Relaxed structures: amorphous SiO2/HfO2 with an oxide layer of 75% Mg and 25% Hg

Each slab has the added oxide between SiO2 below and HfO2 above. Learned potentials melted, quenched and relaxed it. DFT then relaxed only its middle, for up to 12 steps.

A slab (Hf24Hg2Mg6O104Si24), relaxed in r2SCAN:
160
Lattice="10.5 0 0 0 10.5 0 0 0 28" pbc="T T F"
O 9.739 0.756 5.001
O 1.187 9.284 5.131
O 9.006 8.667 5.329
O 8.738 3.546 5.428
O 8.251 6.157 5.413
Si 10.173 9.781 5.587
O 3.973 8.956 5.73
O 6.047 0.08 5.846
O 2.245 6.961 5.788
Si 9.345 2.083 5.912
O 5.645 2.652 5.938
O 3.972 4.904 5.937
O 6.487 8.022 5.999
Si 2.411 8.58 6.003
Si 8.047 7.609 6.126
Si 8.325 4.835 6.35
Si 5.438 9.182 6.405
O 3.032 2.526 6.456
Si 6.451 1.424 6.65
O 0.265 2.458 6.578
Si 4.377 3.445 6.569
Si 2.793 5.747 6.716
O 8.058 1.578 6.772
Si 1.647 2.975 7.21
O 1.712 4.614 7.188
O 6.914 4.845 7.196
O 10.213 9.863 7.208
O 9.506 5.06 7.462
O 2.159 9.079 7.539
O 8.411 7.379 7.735
O 3.34 6.514 8.029
O 5.422 9.258 8.049
O 4.755 3.789 8.13
O 0.404 7.352 8.132
O 5.941 1.275 8.183
Si 0.667 8.96 8.152
Si 9.608 6.411 8.361
O 1.731 2.239 8.639
Si 6.05 4.673 8.577
Si 6.208 10.325 8.964
O 7.793 9.843 9.087
O 5.522 6.096 9.18
Si 3.993 6.549 9.514
O 0.082 9.54 9.587
O 7.059 4.105 9.673
O 9.648 6.042 9.914
Si 9.106 10.136 9.962
Hg 2.639 1.281 10.068
O 3.884 8.066 10.165
O 8.978 1.222 10.349
O 5.553 10.215 10.413
O 3.321 5.432 10.491
Si 4.404 9.292 11.181
Si 7.213 4.391 11.276
Si 9.973 5.363 11.357
O 3.335 0.058 11.547
O 8.859 4.157 11.55
O 1.03 4.949 11.609
O 9.031 9.742 11.653
O 6.415 3.067 11.838
Si 2.69 4.754 11.877
O 6.616 5.707 11.901
Si 9.014 0.937 11.962
O 2.877 3.152 12.15
O 10.456 1.356 12.487
O 9.539 6.409 12.505
O 4.897 8.642 12.526
Mg 5.286 6.757 12.819
O 7.784 1.216 12.928
Mg 3.63 1.556 13.073
O 3.425 5.623 13.06
Hg 10.07 8.433 13.108
Si 6.748 2.444 13.272
O 5.379 1.975 14.056
Hf 0.561 1.978 14.238
O 7.38 3.489 14.318
Mg 9.54 5.59 14.271
O 2.244 0.944 14.467
O 0.363 4.042 14.606
O 0.426 7.149 14.674
O 5.453 7.061 14.789
Mg 3.653 5.906 15.001
O 9.771 1.059 15.288
O 8.459 6.258 15.705
O 2.819 7.606 15.652
Mg 4.545 8.612 15.795
Hf 6.012 3.116 15.882
Si 1.247 7.716 15.943
Si 1.156 4.053 16.054
O 2.485 4.857 16.165
O 5.046 4.916 16.174
O 1.393 2.46 16.297
O 1.031 9.288 16.337
Hf 6.505 6.365 16.365
Hf 2.114 0.537 16.599
O 3.916 10.262 16.848
O 7.266 1.937 16.85
O 7.794 9.656 16.865
O 7.377 4.461 17.036
Hf 8.876 0.758 17.061
O 4.5 2.509 17.091
O 0.088 4.248 17.232
O 5.635 7.94 17.307
O 0.404 7.173 17.351
Hf 9.185 5.71 17.572
O 0.369 0.497 17.837
Hf 3.84 4.632 18.1
O 3.548 6.457 18.22
O 7.79 6.953 18.169
O 2.452 1.543 18.496
Hf 7.171 8.779 18.514
Hf 0.448 9.001 18.514
Hf 4.44 1.007 18.566
O 9.175 2.119 18.589
Hf 0.707 2.634 18.74
Hf 7.335 3.183 18.707
Mg 3.984 8.212 18.773
O 2.064 4.133 19.067
O 5.625 4.473 19.084
O 2.262 9.382 19.051
O 9.089 9.569 19.087
O 5.435 9.691 19.128
O 6.052 1.747 19.182
O 8.959 4.601 19.184
O 0.378 3.141 20.761
O 3.903 3.142 20.763
O 7.391 3.139 20.766
O 0.393 8.392 20.759
O 3.913 8.394 20.756
O 7.403 8.391 20.761
O 3.898 0.421 20.95
O 0.394 0.42 20.952
O 7.397 0.421 20.959
O 0.395 5.667 20.959
O 3.901 5.669 20.96
O 7.397 5.67 20.965
Hf 2.146 4.561 21.243
Hf 9.143 4.555 21.25
Hf 2.147 9.81 21.236
Hf 5.649 9.806 21.24
Hf 9.145 9.806 21.242
Hf 5.649 4.556 21.252
Hf 0.39 1.893 22.344
Hf 3.895 1.892 22.345
Hf 0.399 7.145 22.345
Hf 3.904 7.147 22.344
Hf 7.393 1.893 22.352
Hf 7.401 7.146 22.351
O 2.137 3.191 22.711
O 5.643 3.189 22.729
O 9.136 3.19 22.727
O 2.154 8.445 22.708
O 5.654 8.443 22.719
O 9.15 8.442 22.722
O 5.64 0.746 22.767
O 9.146 0.747 22.769
O 2.144 0.752 22.762
O 2.15 6.005 22.768
O 5.648 6.001 22.776
O 9.152 5.999 22.773

A slab (Hf24Hg2Mg6O104Si24), relaxed in r2SCAN:
160
Lattice="10.5 0 0 0 10.5 0 0 0 28" pbc="T T F"
O 8.508 2.124 5.231
O 8 7.351 5.242
O 0.157 7.94 5.198
O 2.84 7.321 5.281
O 0.565 1.267 5.385
O 5.411 6.386 5.446
O 2.162 9.77 5.395
O 5.884 2.443 5.47
O 3.276 1.653 5.602
O 7.429 4.682 5.599
O 9.048 9.944 5.596
Si 1.643 8.293 5.778
Si 9.2 8.319 5.848
Si 9.534 1 5.864
Si 7.337 3.072 5.904
Si 6.974 6.236 5.917
Si 1.981 0.748 6.011
Si 3.934 6.487 6.14
Si 4.66 1.943 6.42
O 3.195 5.057 6.365
O 4.979 0.571 7.236
O 1.437 8.235 7.375
O 9.583 1.3 7.467
O 7.467 2.858 7.512
O 4.41 3.12 7.509
O 7.012 6.582 7.519
O 9.196 7.953 7.451
O 4.149 7.168 7.582
O 1.915 0.639 7.656
Si 3.121 4.091 7.653
O 1.792 3.168 7.785
O 7.395 0.229 8.082
Si 8.22 1.629 8.27
Si 5.835 0.018 8.489
Si 8.152 7.243 8.479
Si 1.863 1.843 8.748
O 5.471 9.026 8.834
Si 1.568 7.971 8.963
O 3.313 4.891 9.061
Si 4.466 7.775 9.053
O 1.43 6.406 9.311
O 8.914 6.089 9.396
O 3.05 8.428 9.497
O 5.611 1.091 9.706
O 0.583 1.513 9.663
O 8.506 1.879 9.815
O 7.719 8.069 9.832
O 0.482 8.844 9.78
O 3 2.058 9.867
O 5.115 6.76 10.133
Mg 5.11 4.779 10.186
Si 2.24 5.397 10.373
Si 9.826 1.397 10.614
O 1.048 4.319 10.72
Si 8.496 6.908 10.771
O 6.337 3.416 11.008
Si 5.901 1.852 11.1
O 9.648 10.404 11.235
O 3.563 4.243 11.308
Si 3.183 2.672 11.384
Si 0.047 8.979 11.366
O 2.506 6.478 11.604
O 9.627 7.656 11.629
O 7.48 6.059 11.677
O 9.871 2.47 11.808
O 4.435 1.769 11.919
Mg 5.765 7.323 12
O 6.764 0.947 12.061
Si 0.619 3.514 12.081
O 1.468 8.916 12.156
O 4.116 8.491 12.338
O 1.905 2.527 12.364
Mg 7.671 4.269 12.453
Si 2.652 7.843 12.454
Mg 5.095 10.261 12.719
O 6.688 8.956 12.824
Mg 8.121 10.348 12.82
O 0.034 4.459 13.166
O 9.738 9.464 13.544
O 5.789 5.842 13.775
O 2.449 7.38 14.052
O 7.829 3.808 14.331
O 4.69 0.083 14.529
O 7.993 0.755 14.712
Hg 6.33 8.367 14.718
Mg 9.811 4.016 14.851
O 9.326 5.982 15.194
Hg 4.198 5.544 15.258
Hf 9.679 10.176 15.267
O 0.296 1.318 15.354
Hf 7.289 5.517 15.447
Si 2.099 7.808 15.569
Hf 7.339 2.142 16.012
O 0.747 8.66 15.959
O 5.947 7.025 16.231
Hf 4.254 0.273 16.341
O 3.205 8.726 16.296
O 6.242 4.133 16.374
O 1.724 6.46 16.429
O 9.068 3.142 16.518
O 1.765 3.582 16.514
O 8.761 8.643 16.47
Hf 10.013 6.912 16.82
O 5.344 1.893 16.852
Hf 0.861 1.852 17.13
O 5.53 9.604 17.179
O 2.457 0.566 17.381
O 7.915 0.748 17.36
O 8.171 5.851 17.374
O 4.068 5.409 17.634
O 10.493 0.077 17.863
Hf 5.257 7.882 17.94
Hf 5.207 3.619 18.039
Hf 2.107 4.73 18.057
O 0.123 5.441 18.117
Hf 1.684 9.282 18.079
Hf 8.932 4.206 18.24
Hf 8.59 9.654 18.198
O 10.487 8.169 18.583
O 0.052 2.914 18.685
O 3.356 3.103 18.665
O 7.104 3.196 18.651
O 3.362 8.174 18.712
O 7.076 8.205 18.71
O 1.759 4.223 20.295
O 5.256 4.23 20.292
O 8.757 4.224 20.29
O 1.76 9.472 20.294
O 5.257 9.479 20.29
O 8.754 9.475 20.291
O 1.756 1.694 20.486
O 5.256 1.702 20.485
O 8.758 1.697 20.486
O 1.756 6.944 20.488
O 8.757 6.947 20.481
O 5.257 6.952 20.491
Hf 0.008 2.811 20.776
Hf 3.506 2.815 20.776
Hf 7.007 2.816 20.773
Hf 0.007 8.061 20.773
Hf 3.505 8.064 20.778
Hf 7.007 8.066 20.774
Hf 1.756 0.225 21.878
Hf 5.256 0.229 21.874
Hf 8.755 0.226 21.876
Hf 1.756 5.475 21.879
Hf 5.256 5.478 21.879
Hf 8.756 5.477 21.873
O 0.006 4.181 22.247
O 7.007 4.183 22.247
O 0.005 9.431 22.245
O 7.007 9.434 22.249
O 0.006 1.373 22.305
O 3.506 1.374 22.302
O 7.005 1.376 22.299
O 3.508 4.183 22.251
O 0.004 6.624 22.302
O 3.504 6.624 22.306
O 7.01 6.626 22.301
O 3.508 9.433 22.251

A slab (Hf24Hg2Mg6O104Si24), relaxed in r2SCAN:
160
Lattice="10.5 0 0 0 10.5 0 0 0 29" pbc="T T F"
O 2.934 7.616 5.378
O 2.021 5.082 5.532
O 2.283 10.496 5.746
O 10.009 3.853 5.897
O 4.697 5.555 5.936
Si 3.159 6.142 6.062
O 1.854 2.555 6.152
O 7.084 4.106 6.153
Si 1.091 3.98 6.33
Si 2.674 8.983 6.26
O 6.705 0.15 6.511
Si 2.622 1.268 6.73
O 4.266 1.364 6.718
Si 8.585 3.684 6.744
O 9.384 10.019 6.707
Si 6.032 5.204 6.826
O 4.204 9.258 6.838
Si 5.177 0.056 7.117
O 8.49 2.088 7.087
O 6.965 6.523 7.08
O 1.292 8.655 7.092
Si 8.154 0.487 7.238
O 9.471 7.399 7.31
Si 10.236 8.835 7.503
O 2.877 6.383 7.649
O 1.141 4.42 7.897
O 8.774 4.814 7.924
Si 8.352 6.4 7.942
O 2.164 1.002 8.29
O 5.543 4.683 8.3
Si 2.068 5.465 8.713
O 5.476 10.496 8.68
O 8.065 0.122 8.816
O 10.206 9.215 9.084
O 7.605 6.361 9.427
Si 6.127 5.646 9.535
O 1.225 6.839 9.482
Si 2.321 0.552 9.838
O 4.998 6.766 9.806
O 2.245 9.442 9.751
Si 0.924 8.482 9.987
O 2.69 4.871 10.079
O 9.87 3.183 10.175
Si 5.225 10.465 10.279
O 3.856 0.98 10.435
Si 7.999 10.329 10.425
Hg 4.179 3.352 10.58
O 1.269 1.325 10.755
O 6.106 4.542 10.781
O 7.935 8.819 10.842
O 6.56 0.598 10.9
O 9.265 0.628 11.012
Si 10.229 1.9 11.02
O 4.847 9.055 10.972
Si 4.837 7.47 11.283
Mg 1.738 6.405 11.413
O 0.797 8.341 11.555
Mg 9.574 4.308 11.73
O 3.479 6.977 12.01
O 6.012 6.725 12.155
Si 6.553 5.138 12.348
O 8.114 5.404 12.31
O 0.46 5.43 12.425
Mg 7.983 7.716 12.424
O 10.079 2.503 12.56
O 5.851 4.185 13.375
O 9.642 7.607 13.44
Si 0.058 6.314 13.736
O 6.987 8.584 13.728
Hf 0.564 9.253 13.743
O 9.776 0.248 13.808
O 2.155 10.387 13.824
Hg 3.573 6.029 13.955
Si 9.898 1.835 14.084
O 1.47 7.112 14.178
O 4.74 9.702 14.446
O 0.736 2.275 14.901
O 8.735 2.673 14.891
Si 6.014 8.81 14.887
Hf 3.619 0.619 15.027
O 10.133 5.426 15.001
Mg 6.668 3.228 15.22
O 5.26 7.407 15.431
O 5.132 1.869 15.564
O 4.151 5.075 15.714
O 0.377 9.022 15.738
O 6.834 5.314 15.977
Hf 10.466 3.667 16.154
Si 5.402 6.018 16.216
Mg 1.144 6.687 16.154
O 6.699 9.4 16.216
O 1.508 4.825 16.642
O 3.372 0.075 16.883
O 3.181 2.785 17.198
O 2.779 7.173 17.163
Si 10.489 9.038 17.284
O 6.617 3.176 17.357
O 0.04 7.43 17.635
Hf 5.048 1.967 17.725
O 0.472 2.466 17.741
O 9.286 4.283 17.757
Hf 3.15 4.714 17.786
O 5.083 5.894 17.85
O 9.182 9.867 17.817
Hf 7.453 4.913 17.948
Hf 3.082 8.829 18.048
Mg 2.144 1.38 18.077
Hf 7.229 9.315 18.069
O 1.159 9.933 18.098
O 7.295 7.09 18.286
O 6.294 0.523 18.602
O 4.986 8.721 18.587
O 4.542 3.576 19.012
O 1.791 5.055 19.423
O 3.844 0.903 19.496
Hf 10.449 3.337 19.479
Hf 0.273 6.784 19.616
Hf 5.679 7.117 19.58
Hf 10.393 0.034 19.764
O 2.451 8.183 19.834
O 10.132 8.565 19.847
O 1.3 1.686 19.901
O 6.945 4.695 19.905
O 9.169 1.748 19.965
O 9.583 5.199 20.097
O 6.979 9.008 20.089
Hf 5.376 10.419 20.551
O 4.408 5.772 20.714
Hf 5.322 3.771 20.803
O 6.19 1.981 21.022
O 6.849 6.869 21.211
O 4.789 8.419 21.348
O 1.262 10.228 21.347
O 0.897 3.584 21.472
O 1.116 6.843 21.486
O 9.273 10.203 21.47
Hf 2.474 1.592 21.609
Hf 8.112 5.271 21.726
O 9.159 7.062 21.724
Hf 8.079 1.449 21.761
O 3.522 3.41 21.761
Hf 2.416 5.204 21.786
Hf 2.704 8.628 21.795
O 3.7 0.052 22.033
O 8.768 3.367 21.965
Hf 7.775 8.571 22.131
O 6.772 10.365 22.129
O 6.203 4.784 22.506
Hf 5.33 6.648 22.585
O 3.334 6.795 22.847
Hf 0.08 10.301 23.059
Hf 10.405 3.416 23.166
Hf 0.019 6.954 23.185
O 1.293 1.633 23.271
O 1.373 8.68 23.425
O 9.288 1.451 23.453
O 1.285 5.059 23.494
O 9.309 5.242 23.506
O 6.605 7.775 23.537
O 9.346 8.712 23.61

A slab (Hf24Hg2Mg6O104Si24), relaxed in r2SCAN:
160
Lattice="10.5 0 0 0 10.5 0 0 0 28" pbc="T T F"
O 0.076 7.246 5.025
O 2.615 6.814 5.201
O 3.907 4.44 5.605
O 7.717 6.801 5.554
O 5.443 2.107 5.691
O 6.523 4.466 5.742
O 1.752 9.341 5.667
O 5.176 6.732 5.843
Si 1.427 7.761 5.776
O 3.986 0.092 5.851
Si 3.738 6.014 6.033
Si 9.23 7.217 5.954
O 6.92 10.473 6.037
O 9.103 8.836 6.14
Si 5.208 3.607 6.168
Si 6.545 5.991 6.31
Si 5.449 0.635 6.371
Si 2.524 10.424 6.598
O 1.488 1.186 6.824
Si 8.323 10.082 6.807
O 9.348 0.839 7.009
O 10.342 3.313 7.038
O 9.539 5.99 6.998
O 1.266 7.563 7.393
Si 0.108 1.765 7.519
O 3.376 6.123 7.618
O 5.057 3.62 7.785
Si 10.142 4.735 7.819
O 5.37 0.556 7.99
O 6.45 5.825 7.961
O 2.964 9.984 8.117
O 7.96 9.428 8.234
O 1.083 5.178 8.429
Si 2.001 6.512 8.389
Si 5.653 4.68 8.848
Si 4.172 0.146 8.996
O 0.601 1.942 9.046
O 9.124 4.756 9.126
O 8.939 7.401 9.322
Si 8.791 8.979 9.553
O 3.319 1.332 9.689
O 2.606 7.174 9.74
O 6.659 3.737 9.786
O 10.267 9.662 9.773
O 4.454 5.029 9.928
O 4.565 9.346 9.874
Si 1.841 1.915 10.11
Si 8.881 6.017 10.162
O 2.27 3.42 10.545
Si 3.457 8.307 10.587
O 7.863 9.284 10.869
O 6.862 1.286 11.01
Si 3.687 4.057 11.018
O 2.246 9.268 11.029
Si 6.376 2.843 11.112
O 7.563 6.09 11.12
O 10.218 6.075 11.084
Si 0.776 9.895 11.059
O 1.138 0.983 11.243
O 4.738 2.837 11.31
O 4.35 7.819 11.822
Mg 6.369 7.709 11.899
Si 7.358 10.492 11.914
O 0.035 9.263 12.334
O 3.422 4.777 12.431
O 6.873 3.434 12.55
Si 0.067 5.786 12.623
O 6.177 9.686 12.632
O 0.313 4.194 12.824
Mg 7.61 5.22 12.932
O 8.489 0.436 12.968
O 1.469 6.541 12.988
Mg 4.48 9.312 13.484
Si 2.725 5.689 13.581
O 9.312 6.181 13.569
Hg 5.378 2.11 13.725
O 6.67 6.789 13.778
Hf 10.111 10.228 13.949
O 3.751 0.665 14.001
O 0.617 1.466 14.104
O 3.847 6.7 14.123
Hf 0.468 3.381 14.605
O 2.131 4.812 14.839
Mg 8.357 7.293 14.824
O 1.54 9.546 14.754
O 9.178 3.719 15.312
O 5.241 8.751 15.341
O 9.147 9.027 15.274
Hf 2.315 0.789 15.427
O 5.552 4.538 15.434
Hf 5.401 6.614 15.366
O 5.657 1.832 15.947
Hg 2.378 7.959 15.889
O 1.804 2.711 16.072
Si 5.533 3.352 16.543
O 7.487 6.374 16.486
O 0.325 0.59 16.732
O 3.669 6.403 16.72
O 3.607 0.28 16.868
Hf 5.512 10.13 16.852
O 7.558 0.124 16.998
O 0.25 5.287 16.971
Hf 2.372 4.54 17.133
Hf 8.754 4.485 17.08
Hf 9.502 9.65 17.217
O 0.647 8.332 17.339
O 4.173 3.458 17.427
O 6.897 3.438 17.485
O 5.664 8.413 17.982
O 9.25 2.887 18.129
Hf 7.536 1.618 18.402
Hf 0.566 1.775 18.441
Hf 0.193 6.779 18.422
Hf 7.143 7.111 18.45
O 8.905 8.172 18.436
Mg 3.664 1.716 18.546
O 1.829 3.292 18.561
Mg 4.039 6.931 18.596
O 5.635 0.815 18.713
O 8.913 5.675 18.826
O 2.095 5.985 18.77
O 9.217 0.475 18.906
O 5.669 5.848 18.915
O 2.031 0.581 18.983
O 0.339 1.743 20.549
O 3.829 1.743 20.549
O 7.335 1.739 20.547
O 0.342 6.991 20.53
O 3.825 6.991 20.531
O 7.335 6.985 20.528
O 0.337 4.461 20.742
O 3.837 4.462 20.742
O 7.337 4.456 20.733
O 0.34 9.715 20.732
O 3.835 9.716 20.732
O 7.337 9.711 20.725
Hf 2.087 0.334 21.029
Hf 5.587 0.329 21.024
Hf 9.088 0.328 21.025
Hf 2.087 5.579 21.02
Hf 5.588 5.573 21.016
Hf 9.087 5.572 21.016
Hf 0.337 2.991 22.136
Hf 3.837 2.992 22.135
Hf 7.337 2.989 22.132
Hf 0.339 8.238 22.116
Hf 3.835 8.24 22.117
Hf 7.337 8.237 22.111
O 2.086 1.696 22.512
O 5.587 1.693 22.502
O 9.087 1.691 22.504
O 2.085 6.946 22.495
O 5.585 6.944 22.482
O 9.088 6.941 22.484
O 2.087 9.389 22.548
O 5.589 9.384 22.543
O 9.086 9.382 22.541
O 2.087 4.141 22.555
O 5.59 4.138 22.554
O 9.083 4.137 22.553

A slab (Hf24Hg2Mg6O104Si24), relaxed in r2SCAN:
160
Lattice="10.5 0 0 0 10.5 0 0 0 28" pbc="T T F"
O 1.272 0.677 5.139
O 3.287 2.171 5.106
O 3.533 9.895 5.05
O 3.229 7.18 5.4
O 9.991 2.781 5.493
O 2.45 4.68 5.617
Si 2.821 0.724 5.653
O 9.232 0.253 5.842
O 5.011 3.895 5.794
Si 0.002 1.269 5.9
O 7.404 2.807 5.95
Si 3.462 3.5 6.013
Si 3.416 8.642 6.081
Si 2.376 6.126 6.311
Si 8.826 3.444 6.421
O 8.62 5.064 6.52
O 0.836 6.633 6.473
Si 6.089 3.212 6.797
O 1.993 8.897 6.877
O 4.726 8.61 7.014
O 7.237 9.408 6.968
Si 8.752 9.887 7.142
O 6.768 6.92 7.214
O 3.221 0.674 7.259
O 9.786 8.64 7.314
Si 0.744 7.982 7.403
O 0.48 1.343 7.46
O 5.498 1.942 7.62
O 3.233 3.182 7.612
Si 7.53 5.58 7.636
Si 6.188 8.374 7.632
O 6.457 4.384 7.849
O 3.021 6.167 7.826
O 9.069 2.975 7.963
Si 3.953 1.817 8.161
O 8.807 0.345 8.461
Si 9.789 1.639 8.52
O 8.465 5.986 8.897
O 1.079 7.505 8.938
Si 2.557 6.884 9.216
O 6.073 8.461 9.237
O 3.45 8.205 9.572
O 3.7 1.718 9.743
O 9.989 1.699 10.142
Si 4.825 8.66 10.234
O 2.748 5.829 10.407
Si 8.434 5.633 10.479
O 7.366 0.874 10.592
O 7.924 4.168 10.682
O 4.891 10.186 10.72
O 7.321 6.717 11.092
Si 8.89 1.101 11.237
Si 3.746 2.034 11.344
O 9.792 6.107 11.263
Si 6.124 0.421 11.492
O 5.177 5.167 11.466
O 3.227 3.53 11.57
O 5.008 7.81 11.621
Si 3.514 5.114 11.654
O 9.31 10.078 11.719
O 5.345 1.871 11.86
Si 5.969 6.508 11.876
Mg 7.041 3.318 12.091
O 2.768 1.141 12.287
O 8.565 2.083 12.46
Hg 0.752 9.546 12.512
O 6.579 9.95 12.672
Si 10.165 6.298 12.853
O 3.177 5.76 13.047
O 0.857 7.399 13.088
Mg 8.293 9.13 13.228
O 6.228 6.734 13.483
O 8.757 6.982 13.546
O 7.644 4.479 13.566
O 10.46 4.893 13.559
Mg 5.446 8.679 13.653
Si 2.091 1.412 13.788
O 0.565 2.015 13.807
Mg 9.399 3.256 13.839
Mg 2.467 7.238 14.129
Si 7.564 5.957 14.169
O 1.681 10.405 14.346
Hg 2.034 4.233 14.627
O 3.798 8.587 14.574
O 3.009 2.312 14.756
O 9.064 9.664 14.981
O 6.325 9.275 15.315
Hf 10.351 0.658 15.433
O 8.994 2.152 15.497
O 1.982 6.146 15.623
O 7.433 6.015 15.735
Hf 4.529 9.172 16.348
O 1.216 1.006 16.848
Hf 7.809 9.4 16.764
O 4.001 0.451 17.063
O 9.388 0.266 17.243
O 4.04 4.037 17.199
O 3.84 7.42 17.208
O 1.583 3.841 17.258
O 9.37 4.119 17.298
Hf 8.258 2.185 17.41
Hf 2.696 5.649 17.379
O 8.878 7.602 17.393
Hf 2.824 2.159 17.508
O 6.933 0.654 17.63
Hf 8.048 5.636 17.62
O 6.173 8.61 17.691
O 6.899 3.608 17.785
O 1.163 9.1 18.434
O 1.153 5.972 18.607
O 6.406 5.927 18.707
Hf 0.297 0.357 18.785
Mg 5.212 0.441 18.84
Hf 0.232 3.985 18.767
Hf 5.254 4.101 18.783
Hf 10.371 7.67 18.841
Hf 5.034 7.504 18.88
O 1.497 2.105 19.085
O 9.357 2.232 19.143
O 4.273 2.278 19.142
O 3.916 5.709 19.259
O 9.257 5.725 19.316
O 4.203 9.257 19.346
O 9.297 9.339 19.389
O 0.004 0.496 20.944
O 5.253 0.506 20.93
O 0.006 3.998 20.947
O 5.253 4.003 20.93
O 0.006 7.5 20.947
O 5.255 7.505 20.927
O 2.726 0.5 21.125
O 7.978 0.509 21.137
O 2.728 4.003 21.128
O 7.98 4.006 21.135
O 2.725 7.503 21.124
O 7.982 7.508 21.136
Hf 3.845 2.253 21.411
Hf 9.096 2.256 21.431
Hf 3.844 5.755 21.411
Hf 9.097 5.756 21.431
Hf 3.844 9.253 21.409
Hf 9.096 9.259 21.43
Hf 1.264 0.499 22.524
Hf 6.505 0.508 22.519
Hf 1.265 4 22.526
Hf 6.506 4.007 22.518
Hf 1.264 7.501 22.526
Hf 6.506 7.508 22.515
O 2.415 2.249 22.943
O 10.473 2.25 22.9
O 5.215 2.26 22.887
O 10.469 5.748 22.904
O 2.412 5.754 22.943
O 5.213 5.76 22.885
O 7.653 5.758 22.948
O 2.413 9.248 22.943
O 5.213 9.257 22.883
O 7.653 9.259 22.949
O 10.469 9.256 22.903
O 7.656 2.259 22.953

A slab (Hf24Hg2Mg6O104Si24), relaxed in r2SCAN:
160
Lattice="10.5 0 0 0 10.5 0 0 0 28" pbc="T T F"
O 6.418 1.572 5.153
O 6.151 4.342 5.179
O 4.098 6.416 5.154
O 1.29 6.825 5.199
O 8.534 3.008 5.326
O 9.166 7.465 5.299
O 7.341 9.453 5.46
O 0.769 2.7 5.725
Si 6.956 3.012 5.723
O 6.619 6.899 5.731
O 4.811 10.078 5.718
O 10.021 4.987 5.788
Si 5.498 5.743 5.787
Si 6.309 0.128 5.913
Si 10.364 6.546 5.929
Si 2.75 7.057 5.893
Si 7.791 7.989 6.013
Si 9.867 3.431 6.134
O 2.774 8.665 6.124
O 2.642 0.963 6.183
Si 3.431 10.082 6.547
Si 2.055 2.389 6.681
O 3.116 3.634 6.702
O 5.06 5.32 7.293
O 2.64 6.227 7.287
O 6.863 2.955 7.356
O 6.517 0.387 7.498
O 10.346 6.828 7.54
Si 3.524 4.917 7.646
O 8.091 8.083 7.621
O 9.66 3.035 7.708
O 1.585 2.335 8.24
O 3.594 10.123 8.153
Si 6.589 1.735 8.383
Si 9.029 7.041 8.46
O 8.13 5.674 8.634
Si 0.139 2.533 8.905
O 5.209 1.895 9.207
O 3.32 4.567 9.187
O 10.214 1.039 9.397
O 7.677 1.461 9.534
Si 3.131 10.099 9.639
O 5.771 4.797 9.808
O 9.569 7.667 9.841
Si 7.297 5.291 10.031
O 0.1 3.522 10.18
O 3.076 1.004 10.329
O 2.868 8.752 10.341
Si 8.934 0.914 10.385
Si 4.322 4.61 10.461
O 8.061 3.971 10.593
Si 4.54 1.744 10.678
O 8.694 9.914 10.857
O 7.301 6.411 11.121
Si 9.654 8.609 11.159
O 4.239 3.196 11.265
Si 9.427 3.517 11.348
O 0.636 9.237 11.301
O 3.858 5.749 11.478
O 9.203 1.898 11.674
O 5.13 0.756 11.785
Si 2.057 8.753 11.878
O 1.956 7.237 12.325
Mg 8.621 6.079 12.447
O 9.276 7.853 12.479
O 9.634 4.469 12.6
Si 2.844 5.973 12.756
O 2.863 9.697 12.789
Hg 6.779 10.368 12.765
O 1.984 4.73 13.255
Mg 3.725 0.658 13.549
O 7.342 2.045 13.806
Hg 5.771 6.223 13.911
O 3.823 6.163 14.057
O 7.678 6.368 14.103
O 8.322 9.913 14.061
O 2.605 2.103 14.2
Mg 9.115 1.317 14.265
Mg 0.294 4.864 14.333
O 0.364 0.387 14.576
O 5.282 0.51 14.722
Si 6.142 1.952 14.839
Mg 3.25 4.123 14.784
O 10.168 6.801 14.801
Hf 8.584 8.07 14.752
Si 1.235 1.713 14.914
O 0.197 2.979 14.902
O 5.155 3.235 14.892
O 6.885 8.131 16.24
O 1.491 5.181 16.259
O 6.696 1.785 16.385
O 1.585 1.321 16.487
O 9.363 8.652 16.542
O 9.361 1.39 16.633
O 4.061 4.993 16.611
O 1.375 8.543 16.64
O 9.416 5.026 16.732
O 6.582 5.088 16.728
O 4.272 8.546 16.681
Hf 0.233 6.701 16.825
O 4.222 1.577 16.917
Mg 10.462 3.302 16.948
Hf 5.259 10.334 16.876
Hf 0.215 10.258 16.955
Hf 5.366 3.399 17.088
Hf 5.468 6.775 17.091
Hf 8.073 1.564 18.146
Hf 2.637 4.999 18.114
O 6.856 10.256 18.054
Hf 2.708 1.588 18.234
O 1.576 3.276 18.173
Hf 8.065 5.001 18.176
Hf 2.743 8.518 18.158
Hf 8.032 8.508 18.154
O 6.849 3.236 18.447
O 1.604 6.73 18.391
O 6.821 6.872 18.524
O 9.376 6.861 18.531
O 1.591 10.309 18.464
O 9.321 3.227 18.641
O 4.116 6.779 18.604
O 4.123 10.227 18.603
O 9.373 10.221 18.619
O 4.073 3.373 18.673
O 2.957 1.527 20.291
O 8.207 1.527 20.294
O 2.957 5.029 20.291
O 8.207 5.027 20.293
O 2.958 8.527 20.29
O 8.207 8.525 20.292
O 0.235 1.524 20.493
O 5.486 1.526 20.489
O 0.235 5.023 20.491
O 5.486 5.025 20.488
O 0.236 8.524 20.49
O 5.485 8.526 20.487
Hf 4.374 3.276 20.774
Hf 9.623 3.273 20.779
Hf 4.373 6.776 20.773
Hf 9.623 6.773 20.778
Hf 4.375 10.277 20.775
Hf 9.624 10.272 20.778
Hf 1.71 1.523 21.878
Hf 6.96 1.524 21.878
Hf 1.711 5.023 21.878
Hf 6.96 5.025 21.878
Hf 1.712 8.522 21.877
Hf 6.959 8.525 21.877
O 3.006 3.275 22.246
O 3.007 6.776 22.249
O 3.008 10.275 22.247
O 0.565 3.274 22.306
O 5.815 3.277 22.301
O 8.256 3.276 22.252
O 0.567 6.773 22.303
O 5.815 6.776 22.3
O 8.256 6.776 22.253
O 0.566 10.272 22.303
O 5.815 10.276 22.3
O 8.256 10.274 22.25
